Relaxed structures from a DFT study of interstitial Al at the 30° Shockley partial in Si (Fd-3m)

They can include metastable forms and reference structures, such as a clean host or a free molecule. Learned potentials proposed many of the starting structures, and made any amorphous part.

The defect in the dipole's cell (AlSi576, net moment 1 μB), relaxed in r2SCAN:
577
Lattice="20.5541 -18.8822 0.9265 19.5229 18.8822 -0.7957 0 0 15.3992" pbc="T T T"
Si 11.992 9.032 -0.316
Si 27.566 9.822 -0.269
Si 16.498 5.89 -0.151
Si 25.378 6.67 -0.179
Si 25.36 9.019 -0.187
Si 14.232 9.813 -0.201
Si 14.259 12.18 -0.18
Si 16.548 3.533 -0.084
Si 23.22 3.53 -0.07
Si 23.168 5.883 -0.126
Si 18.723 6.669 -0.123
Si 18.706 9.025 -0.139
Si 20.929 9.807 -0.136
Si 20.94 12.164 -0.107
Si 23.16 12.949 -0.134
Si 16.502 12.954 -0.117
Si 23.196 15.306 -0.068
Si 21.013 2.741 -0.045
Si 16.563 15.313 -0.044
Si 18.805 16.107 -0.019
Si 12.379 -0.411 0.141
Si 18.912 -0.398 0.083
Si 14.55 0.39 0.069
Si 21.116 0.387 0.064
Si 12.423 -2.779 0.265
Si 25.754 -2.743 0.259
Si 28.09 -6.655 0.407
Si 10.289 -6.037 0.433
Si 10.285 -3.728 0.435
Si 30.326 -5.835 0.511
Si 30.33 -3.443 0.453
Si 8.049 -6.728 0.552
Si 5.879 -2.772 0.668
Si 32.599 -2.722 0.828
Si 5.955 -0.391 0.846
Si 3.792 0.411 0.937
Si 39.553 -0.407 1.064
Si 37.361 0.398 1.113
Si 4.067 2.766 1.16
Si 6.335 3.532 1.242
Si 32.841 -0.388 1.307
Si 6.379 5.897 1.319
Si 33.121 3.596 1.418
Si 33.131 5.939 1.472
Si 8.627 6.651 1.519
Si 30.915 2.854 1.629
Si 28.694 6.715 1.606
Si 28.686 9.054 1.628
Si 10.877 9.843 1.583
Si 9.187 -0.625 1.716
Si 10.95 2.695 1.681
Si 13.135 5.881 1.682
Si 26.498 5.893 1.734
Si 15.356 9.032 1.737
Si 24.252 9.799 1.747
Si 13.173 3.518 1.763
Si 26.534 3.539 1.791
Si 19.839 5.882 1.811
Si 15.366 6.67 1.759
Si 22.056 6.665 1.799
Si 22.036 9.018 1.786
Si 17.589 9.811 1.783
Si 24.254 12.148 1.772
Si 17.609 12.17 1.811
Si 19.838 12.954 1.827
Si 28.835 -0.384 1.943
Si 17.676 2.744 1.864
Si 24.336 2.744 1.858
Si 19.892 3.527 1.869
Si 19.891 15.311 1.898
Si 22.116 16.108 1.88
Si 15.595 -0.4 2.043
Si 22.254 -0.401 1.988
Si 11.246 0.368 2.037
Si 17.799 0.392 2.005
Si 24.453 0.391 1.956
Si 17.969 -16.116 2.089
Si 20.194 -15.319 2.074
Si 20.242 -12.962 2.147
Si 20.176 -3.536 2.116
Si 15.725 -2.754 2.129
Si 22.392 -2.752 2.123
Si 15.821 -12.163 2.197
Si 22.472 -12.177 2.166
Si 15.821 -9.813 2.225
Si 22.488 -9.817 2.196
Si 18.037 -9.028 2.19
Si 24.721 -9.037 2.245
Si 18.014 -6.675 2.179
Si 24.71 -6.675 2.225
Si 13.57 -5.908 2.241
Si 20.232 -5.891 2.171
Si 13.527 -3.554 2.192
Si 26.902 -3.523 2.223
Si 11.386 -9.069 2.344
Si 26.942 -5.887 2.305
Si 9.171 -2.885 2.326
Si 29.13 -2.708 2.309
Si 30.901 0.597 2.345
Si 29.202 -9.848 2.404
Si 11.375 -6.73 2.368
Si 31.452 -6.657 2.469
Si 6.942 -5.956 2.496
Si 6.962 -3.618 2.543
Si 33.701 -5.901 2.663
Si 33.75 -3.534 2.739
Si 7.258 0.366 2.696
Si 36.019 -2.774 2.817
Si 2.723 -0.405 2.854
Si 0.534 0.4 2.905
Si 36.299 -0.421 3.036
Si 7.48 2.707 3.15
Si 34.137 0.387 3.161
Si 34.199 2.766 3.304
Si 32.027 6.708 3.417
Si 9.749 3.435 3.537
Si 29.778 3.694 3.539
Si 9.753 5.827 3.478
Si 29.789 6.008 3.531
Si 11.993 9.031 3.535
Si 11.988 6.651 3.58
Si 27.578 9.812 3.579
Si 14.316 2.737 3.73
Si 27.639 2.763 3.717
Si 16.492 5.885 3.701
Si 23.176 5.883 3.722
Si 18.718 6.667 3.728
Si 25.387 6.674 3.668
Si 18.705 9.024 3.71
Si 25.365 9.024 3.66
Si 14.231 9.816 3.65
Si 20.929 9.808 3.714
Si 14.255 12.185 3.674
Si 20.946 12.166 3.74
Si 16.498 12.955 3.739
Si 23.168 12.952 3.713
Si 27.696 0.399 3.844
Si 21.018 2.742 3.805
Si 16.541 3.527 3.769
Si 23.224 3.53 3.779
Si 16.554 15.314 3.816
Si 23.217 15.31 3.777
Si 18.794 16.107 3.837
Si 18.945 -0.396 3.925
Si 25.521 -0.399 3.917
Si 21.145 0.39 3.907
Si 21.28 -16.114 3.992
Si 16.885 -15.314 4.037
Si 23.522 -15.32 4.019
Si 19.054 -2.75 4.03
Si 12.226 -0.429 4.047
Si 14.438 0.387 3.95
Si 16.918 -12.958 4.106
Si 23.578 -12.961 4.094
Si 19.138 -12.172 4.081
Si 19.146 -9.815 4.112
Si 21.37 -9.033 4.118
Si 21.35 -6.676 4.105
Si 16.902 -5.894 4.105
Si 23.576 -5.897 4.135
Si 16.847 -3.541 4.054
Si 23.522 -3.541 4.07
Si 12.416 -2.775 4.122
Si 25.743 -2.746 4.111
Si 25.82 -12.185 4.161
Si 12.508 -9.84 4.239
Si 25.845 -9.817 4.184
Si 14.712 -9.033 4.16
Si 14.692 -6.683 4.154
Si 28.085 -9.037 4.302
Si 28.092 -6.657 4.256
Si 10.245 -5.917 4.29
Si 10.226 -3.555 4.298
Si 30.345 -3.45 4.297
Si 8.045 -6.724 4.403
Si 30.332 -5.839 4.355
Si 5.921 -2.792 4.511
Si 6.135 -0.43 4.634
Si 32.63 -2.734 4.661
Si 3.928 0.393 4.742
Si 30.925 0.611 4.798
Si 32.987 -0.405 5.047
Si 39.507 -0.408 4.951
Si 37.318 0.397 5.013
Si 4.087 2.757 5
Si 6.349 3.521 5.075
Si 6.387 5.89 5.16
Si 33.132 3.613 5.25
Si 33.141 5.95 5.32
Si 30.928 2.876 5.38
Si 8.632 6.649 5.365
Si 10.875 9.845 5.433
Si 10.923 2.681 5.546
Si 13.126 5.87 5.536
Si 28.693 6.72 5.491
Si 28.686 9.057 5.495
Si 13.158 3.502 5.618
Si 26.532 3.547 5.641
Si 26.495 5.899 5.589
Si 15.36 6.662 5.61
Si 22.058 6.665 5.646
Si 15.355 9.026 5.585
Si 22.036 9.017 5.634
Si 17.589 9.806 5.632
Si 24.251 9.798 5.596
Si 24.25 12.146 5.626
Si 28.966 -0.36 5.715
Si 17.68 2.746 5.712
Si 24.335 2.746 5.712
Si 19.894 3.529 5.718
Si 19.841 5.883 5.658
Si 17.612 12.165 5.658
Si 19.842 12.953 5.674
Si 19.899 15.31 5.742
Si 22.127 16.108 5.722
Si 15.627 -0.401 5.85
Si 17.821 0.393 5.829
Si 24.436 0.393 5.835
Si 17.959 -16.115 5.948
Si 20.187 -15.317 5.93
Si 22.24 -0.401 5.858
Si 20.238 -12.96 6
Si 15.827 -12.155 6.045
Si 22.468 -12.172 6.019
Si 22.488 -9.813 6.047
Si 18.039 -9.025 6.042
Si 18.014 -6.673 6.033
Si 20.231 -5.89 6.024
Si 13.534 -3.557 6.04
Si 20.173 -3.536 5.968
Si 15.73 -2.755 5.971
Si 22.389 -2.753 5.975
Si 11.091 0.349 5.987
Si 15.823 -9.807 6.076
Si 24.722 -9.032 6.097
Si 24.714 -6.669 6.075
Si 13.576 -5.91 6.083
Si 26.914 -3.51 6.07
Si 29.15 -2.691 6.145
Si 11.387 -9.071 6.168
Si 11.38 -6.734 6.168
Si 26.949 -5.878 6.152
Si 29.202 -9.85 6.253
Si 31.446 -6.655 6.322
Si 9.145 -2.874 6.304
Si 6.937 -5.96 6.352
Si 6.945 -3.623 6.423
Si 33.694 -5.899 6.52
Si 33.737 -3.532 6.601
Si 7.095 0.395 6.648
Si 36 -2.767 6.674
Si 2.784 -0.404 6.654
Si 0.591 0.399 6.719
Si 36.179 -0.404 6.923
Si 9.144 -0.622 6.96
Si 33.98 0.418 7.038
Si 7.451 2.725 7.02
Si 34.167 2.781 7.158
Si 9.746 5.832 7.332
Si 32.029 6.718 7.266
Si 9.734 3.444 7.393
Si 29.837 3.572 7.368
Si 29.823 5.924 7.378
Si 11.984 6.652 7.431
Si 11.992 9.033 7.384
Si 27.568 9.82 7.429
Si 16.497 5.89 7.55
Si 25.379 6.674 7.519
Si 25.361 9.021 7.51
Si 14.232 9.812 7.498
Si 14.259 12.179 7.52
Si 27.82 0.422 7.641
Si 14.329 2.737 7.576
Si 27.654 2.769 7.556
Si 16.547 3.533 7.617
Si 23.221 3.531 7.63
Si 23.17 5.884 7.573
Si 18.723 6.669 7.577
Si 18.706 9.025 7.561
Si 20.93 9.808 7.564
Si 20.941 12.164 7.592
Si 23.16 12.949 7.565
Si 16.502 12.954 7.584
Si 23.197 15.305 7.631
Si 25.615 -0.393 7.738
Si 21.014 2.742 7.655
Si 16.563 15.313 7.657
Si 18.805 16.107 7.681
Si 21.294 -16.114 7.834
Si 12.379 -0.412 7.841
Si 18.912 -0.397 7.784
Si 14.549 0.389 7.77
Si 21.117 0.388 7.765
Si 16.867 -15.316 7.892
Si 23.534 -15.322 7.858
Si 23.584 -12.962 7.937
Si 19.134 -12.173 7.933
Si 16.84 -3.537 7.906
Si 23.53 -3.533 7.918
Si 19.048 -2.75 7.881
Si 16.912 -12.959 7.957
Si 25.826 -12.191 8.005
Si 19.147 -9.815 7.962
Si 25.846 -9.821 8.032
Si 14.708 -9.033 8.012
Si 21.371 -9.031 7.969
Si 14.683 -6.683 8.007
Si 21.355 -6.673 7.954
Si 16.894 -5.891 7.957
Si 23.581 -5.891 7.984
Si 12.423 -2.78 7.965
Si 25.755 -2.742 7.958
Si 12.494 -9.819 8.09
Si 28.088 -6.656 8.107
Si 10.289 -6.038 8.132
Si 10.285 -3.729 8.134
Si 28.085 -9.037 8.151
Si 30.324 -5.833 8.209
Si 30.328 -3.441 8.151
Si 8.05 -6.73 8.251
Si 5.88 -2.773 8.368
Si 32.603 -2.722 8.523
Si 5.957 -0.392 8.545
Si 3.795 0.411 8.636
Si 39.559 -0.407 8.765
Si 37.368 0.398 8.816
Si 4.069 2.766 8.859
Si 6.336 3.532 8.941
Si 32.849 -0.383 8.957
Si 6.379 5.897 9.019
Si 33.121 3.61 9.121
Si 33.137 5.948 9.171
Si 8.627 6.651 9.219
Si 30.906 2.898 9.323
Si 28.697 6.718 9.307
Si 28.688 9.056 9.329
Si 10.875 9.846 9.282
Si 9.187 -0.625 9.415
Si 10.95 2.695 9.381
Si 13.135 5.881 9.382
Si 26.5 5.902 9.432
Si 15.357 9.032 9.437
Si 24.253 9.8 9.446
Si 13.173 3.518 9.463
Si 26.543 3.551 9.485
Si 19.84 5.882 9.51
Si 15.366 6.67 9.459
Si 22.057 6.666 9.498
Si 22.037 9.018 9.485
Si 17.589 9.81 9.482
Si 24.255 12.148 9.472
Si 17.609 12.169 9.51
Si 19.839 12.954 9.526
Si 28.825 -0.372 9.637
Si 17.677 2.745 9.564
Si 24.346 2.747 9.554
Si 19.893 3.528 9.569
Si 19.891 15.311 9.598
Si 22.117 16.107 9.58
Si 15.595 -0.4 9.743
Si 22.269 -0.397 9.684
Si 11.246 0.368 9.737
Si 17.8 0.392 9.706
Si 24.474 0.394 9.651
Si 17.971 -16.115 9.787
Si 20.196 -15.318 9.773
Si 20.243 -12.961 9.847
Si 20.178 -3.533 9.815
Si 15.725 -2.754 9.829
Si 22.395 -2.75 9.822
Si 30.902 0.625 9.834
Si 15.825 -12.156 9.898
Si 22.472 -12.176 9.866
Si 15.824 -9.808 9.925
Si 22.488 -9.816 9.896
Si 18.04 -9.025 9.89
Si 24.721 -9.036 9.945
Si 18.017 -6.672 9.879
Si 24.71 -6.673 9.925
Si 13.571 -5.907 9.941
Si 20.234 -5.888 9.871
Si 13.528 -3.553 9.892
Si 26.903 -3.519 9.925
Si 11.387 -9.066 10.044
Si 26.941 -5.884 10.005
Si 9.171 -2.885 10.025
Si 29.128 -2.697 10.008
Si 29.201 -9.847 10.105
Si 11.376 -6.728 10.068
Si 31.449 -6.653 10.169
Si 6.943 -5.957 10.195
Si 6.963 -3.618 10.243
Si 33.699 -5.903 10.363
Si 33.745 -3.538 10.436
Si 7.258 0.366 10.396
Si 36.014 -2.773 10.514
Si 2.727 -0.406 10.554
Si 0.539 0.4 10.604
Si 36.287 -0.417 10.731
Si 34.121 0.39 10.828
Si 7.479 2.707 10.85
Si 34.204 2.767 10.998
Si 32.029 6.713 11.116
Si 9.749 3.435 11.237
Si 29.787 3.703 11.228
Si 9.753 5.827 11.178
Si 29.791 6.015 11.239
Si 11.992 9.033 11.235
Si 11.988 6.652 11.279
Si 27.579 9.814 11.279
Si 14.316 2.737 11.429
Si 27.643 2.773 11.41
Si 16.493 5.885 11.4
Si 23.178 5.885 11.421
Si 18.719 6.667 11.427
Si 25.388 6.675 11.367
Si 18.705 9.024 11.409
Si 25.366 9.025 11.361
Si 14.231 9.817 11.35
Si 20.93 9.808 11.413
Si 14.254 12.186 11.375
Si 20.946 12.165 11.44
Si 16.497 12.955 11.438
Si 23.169 12.951 11.413
Si 27.709 0.415 11.545
Si 21.023 2.744 11.502
Si 16.541 3.527 11.468
Si 23.231 3.532 11.476
Si 16.552 15.314 11.512
Si 23.218 15.309 11.477
Si 18.792 16.107 11.535
Si 18.951 -0.395 11.622
Si 25.533 -0.392 11.62
Si 14.438 0.387 11.65
Si 21.154 0.391 11.602
Si 21.283 -16.114 11.69
Si 16.89 -15.314 11.734
Si 23.523 -15.319 11.717
Si 19.056 -2.749 11.729
Si 12.226 -0.429 11.747
Si 16.92 -12.958 11.805
Si 23.579 -12.96 11.793
Si 19.139 -12.171 11.781
Si 19.147 -9.814 11.812
Si 21.371 -9.031 11.818
Si 21.352 -6.674 11.805
Si 16.903 -5.892 11.805
Si 23.578 -5.892 11.835
Si 16.848 -3.54 11.753
Si 23.526 -3.536 11.769
Si 12.416 -2.775 11.822
Si 25.746 -2.738 11.812
Si 25.82 -12.184 11.861
Si 12.509 -9.837 11.94
Si 25.845 -9.816 11.884
Si 14.714 -9.031 11.861
Si 14.693 -6.681 11.854
Si 28.084 -9.035 12.002
Si 28.091 -6.654 11.957
Si 10.245 -5.916 11.99
Si 10.226 -3.555 11.998
Si 30.336 -3.445 11.998
Si 8.045 -6.723 12.103
Si 30.328 -5.835 12.058
Si 5.921 -2.792 12.21
Si 6.135 -0.43 12.334
Si 30.93 0.593 12.258
Si 32.622 -2.74 12.358
Si 3.928 0.393 12.442
Si 39.506 -0.407 12.646
Si 32.972 -0.411 12.727
Si 37.317 0.398 12.703
Si 4.087 2.757 12.699
Si 6.349 3.522 12.775
Si 33.145 3.606 12.948
Si 6.387 5.89 12.86
Si 33.14 5.945 13.017
Si 30.948 2.841 13.067
Si 8.632 6.649 13.064
Si 10.876 9.845 13.133
Si 10.922 2.682 13.245
Si 13.126 5.871 13.235
Si 28.689 6.725 13.191
Si 28.686 9.061 13.197
Si 13.158 3.503 13.317
Si 26.535 3.548 13.337
Si 26.495 5.899 13.29
Si 15.36 6.663 13.309
Si 22.058 6.665 13.345
Si 15.355 9.027 13.285
Si 22.036 9.017 13.334
Si 17.589 9.806 13.331
Si 24.251 9.797 13.296
Si 24.25 12.146 13.326
Si 29.018 -0.341 13.423
Si 17.681 2.746 13.41
Si 24.338 2.747 13.411
Si 19.897 3.529 13.415
Si 19.842 5.883 13.357
Si 17.612 12.166 13.357
Si 19.842 12.953 13.373
Si 19.897 15.31 13.44
Si 22.125 16.108 13.42
Si 15.63 -0.4 13.548
Si 17.825 0.394 13.527
Si 24.438 0.394 13.535
Si 17.963 -16.116 13.643
Si 20.189 -15.317 13.628
Si 22.244 -0.401 13.556
Si 20.239 -12.959 13.699
Si 15.827 -12.159 13.744
Si 22.469 -12.17 13.718
Si 22.49 -9.81 13.747
Si 18.039 -9.026 13.742
Si 18.014 -6.673 13.733
Si 20.231 -5.89 13.723
Si 13.534 -3.557 13.74
Si 20.175 -3.536 13.667
Si 15.731 -2.754 13.67
Si 22.391 -2.752 13.675
Si 11.09 0.349 13.687
Si 15.823 -9.809 13.776
Si 24.724 -9.027 13.797
Si 24.719 -6.662 13.775
Si 13.576 -5.91 13.783
Si 26.924 -3.495 13.769
Si 11.388 -9.07 13.869
Si 11.38 -6.733 13.869
Si 26.954 -5.867 13.853
Si 29.164 -2.676 13.855
Si 29.202 -9.849 13.953
Si 31.446 -6.654 14.022
Si 9.145 -2.874 14.004
Si 6.936 -5.96 14.052
Si 6.945 -3.622 14.123
Si 33.692 -5.897 14.221
Si 33.735 -3.527 14.301
Si 7.094 0.395 14.348
Si 36.001 -2.768 14.372
Si 2.781 -0.404 14.353
Si 0.588 0.399 14.417
Si 36.18 -0.406 14.611
Si 9.143 -0.622 14.66
Si 7.45 2.725 14.72
Si 33.961 0.416 14.752
Si 34.167 2.775 14.861
Al 31.017 0.794 14.957
Si 9.746 5.833 15.032
Si 32.029 6.712 14.965
Si 9.733 3.444 15.093
Si 29.821 3.559 15.071
Si 29.82 5.927 15.075
Si 11.984 6.652 15.13
Si 27.806 0.406 15.341
Si 14.329 2.737 15.275
Si 27.637 2.757 15.26
Si 25.592 -0.396 15.45
Si 21.293 -16.114 15.534
Si 16.873 -15.321 15.588
Si 23.533 -15.322 15.558
Si 23.584 -12.962 15.637
Si 19.133 -12.174 15.633
Si 16.84 -3.538 15.605
Si 23.529 -3.535 15.618
Si 19.048 -2.751 15.581
Si 16.912 -12.963 15.656
Si 25.826 -12.19 15.705
Si 19.146 -9.817 15.662
Si 25.847 -9.82 15.731
Si 14.707 -9.036 15.711
Si 21.371 -9.031 15.669
Si 14.682 -6.685 15.706
Si 21.355 -6.674 15.654
Si 16.893 -5.892 15.656
Si 23.581 -5.892 15.684
Si 12.493 -9.823 15.79
Si 28.085 -9.036 15.85
